Relaxed structures from a DFT study of N at the Σ3 (110) twist grain boundary in bcc Mo

They can include metastable forms and reference structures, such as a clean host or a free molecule. Learned potentials proposed many of the starting structures, and made any amorphous part.

A bicrystal and its third vector (Mo156N), relaxed in r2SCAN:
157
Lattice="7.7178 5.4573 0.0054 -7.7178 5.4573 -0.0011 -1.2818 -1.0186 29.1615" pbc="T T T"
Mo -3.863 4.102 0.006
Mo 3.853 4.102 0.012
Mo -3.863 6.831 0.011
Mo 3.853 6.832 0.012
Mo -1.282 2.281 0.069
Mo 1.272 3.16 0.082
Mo -1.282 5.008 0.072
Mo 6.435 5.008 0.076
Mo -6.445 5.888 0.078
Mo 1.272 5.887 0.081
Mo -1.283 7.738 0.074
Mo 1.271 8.615 0.082
Mo -0.008 1.357 2.286
Mo 2.566 2.27 2.274
Mo -2.582 3.177 2.27
Mo -0.008 4.085 2.286
Mo -5.152 4.999 2.27
Mo 2.567 4.999 2.276
Mo -2.581 5.905 2.272
Mo 5.137 5.904 2.273
Mo -0.007 6.813 2.288
Mo 2.566 7.727 2.274
Mo -2.58 8.633 2.274
Mo -0.007 9.543 2.285
Mo -1.299 2.27 4.496
Mo 1.277 3.174 4.502
Mo -3.87 4.087 4.489
Mo 3.848 4.087 4.496
Mo -1.3 4.998 4.497
Mo 6.419 4.999 4.502
Mo -6.441 5.903 4.5
Mo 1.276 5.903 4.501
Mo -3.87 6.816 4.496
Mo 3.849 6.815 4.498
Mo -1.301 7.728 4.5
Mo 1.277 8.631 4.502
Mo -0.015 1.357 6.732
Mo 2.561 2.268 6.731
Mo -2.59 3.174 6.728
Mo -0.014 4.086 6.732
Mo -5.155 4.996 6.727
Mo 2.562 4.996 6.732
Mo -2.591 5.904 6.729
Mo 5.127 5.903 6.73
Mo -0.013 6.814 6.732
Mo 2.563 7.725 6.73
Mo -2.589 8.634 6.731
Mo -0.015 9.541 6.73
Mo -1.306 2.27 8.95
Mo 1.271 3.177 8.957
Mo -3.871 4.086 8.958
Mo 3.84 4.083 8.967
Mo -1.306 4.999 8.956
Mo 6.413 4.995 8.961
Mo -6.448 5.899 8.954
Mo 1.272 5.905 8.959
Mo -3.874 6.816 8.964
Mo 3.845 6.816 8.965
Mo -1.309 7.719 8.957
Mo 1.273 8.627 8.958
Mo -0.017 1.363 11.174
Mo 2.549 2.267 11.177
Mo -2.592 3.176 11.19
Mo -0.028 4.1 11.165
Mo -5.154 4.989 11.18
Mo 2.561 5.001 11.194
Mo -2.596 5.911 11.203
Mo 5.129 5.904 11.186
Mo -0.017 6.816 11.182
Mo 2.56 7.723 11.19
Mo -2.596 8.624 11.194
Mo -0.03 9.523 11.153
Mo -6.524 5.765 13.304
Mo -1.292 2.286 13.389
Mo 1.256 3.198 13.366
Mo -1.293 5.022 13.4
Mo 6.421 4.986 13.389
Mo 1.275 5.895 13.4
Mo -1.286 7.739 13.396
Mo 1.277 8.585 13.397
Mo -3.868 4.082 13.462
Mo 3.871 4.134 13.461
Mo -3.894 6.847 13.489
Mo 3.864 6.815 13.472
N 1.943 1.675 14.59
Mo 0.057 1.381 15.693
Mo 0.007 4.124 15.72
Mo 0.017 6.805 15.713
Mo 0.03 9.527 15.714
Mo -2.551 2.26 15.777
Mo -5.115 3.114 15.785
Mo 2.625 3.186 15.819
Mo -2.541 4.963 15.789
Mo 5.174 4.998 15.78
Mo 2.603 5.884 15.782
Mo -2.544 7.72 15.785
Mo -5.034 5.754 15.871
Mo -1.243 0.435 17.974
Mo 1.33 2.248 18.004
Mo -1.243 3.146 17.982
Mo -3.812 4.046 18.023
Mo 3.907 4.083 18.017
Mo -6.403 4.971 17.995
Mo 1.316 4.982 17.988
Mo -1.25 5.883 17.997
Mo -3.822 6.802 18.006
Mo 3.894 6.795 18.001
Mo 1.316 7.705 17.993
Mo -1.247 8.615 17.988
Mo 0.031 1.338 20.214
Mo -2.53 2.242 20.219
Mo -5.112 3.151 20.216
Mo 2.607 3.157 20.223
Mo 0.035 4.062 20.212
Mo -2.534 4.975 20.218
Mo 5.184 4.978 20.219
Mo -5.11 5.88 20.223
Mo 2.605 5.885 20.221
Mo 0.031 6.796 20.215
Mo -2.533 7.707 20.224
Mo 0.028 9.524 20.216
Mo -3.828 1.339 22.447
Mo -3.827 4.065 22.449
Mo -1.254 0.425 22.455
Mo 1.312 2.243 22.453
Mo -1.255 3.155 22.453
Mo 3.89 4.067 22.453
Mo -6.406 4.97 22.45
Mo 1.313 4.972 22.451
Mo -1.254 5.881 22.458
Mo -3.828 6.795 22.451
Mo 1.311 7.699 22.453
Mo -1.255 8.61 22.455
Mo 0.025 1.337 24.678
Mo -2.545 2.241 24.674
Mo -5.121 3.154 24.661
Mo 2.596 3.155 24.667
Mo -7.693 4.065 24.674
Mo 0.024 4.065 24.679
Mo -2.546 4.97 24.676
Mo 5.172 4.97 24.677
Mo -5.121 5.884 24.666
Mo 2.597 5.884 24.668
Mo 0.024 6.793 24.676
Mo -2.546 7.698 24.677
Mo -1.267 0.407 26.936
Mo -3.847 1.348 26.867
Mo 1.314 2.234 26.88
Mo -1.267 3.137 26.935
Mo -3.848 4.078 26.867
Mo 3.871 4.078 26.873
Mo -6.404 4.963 26.877
Mo 1.313 4.964 26.878
Mo -1.267 5.864 26.94
Mo -3.847 6.806 26.87
Mo 1.314 7.692 26.881
Mo -1.268 8.593 26.939
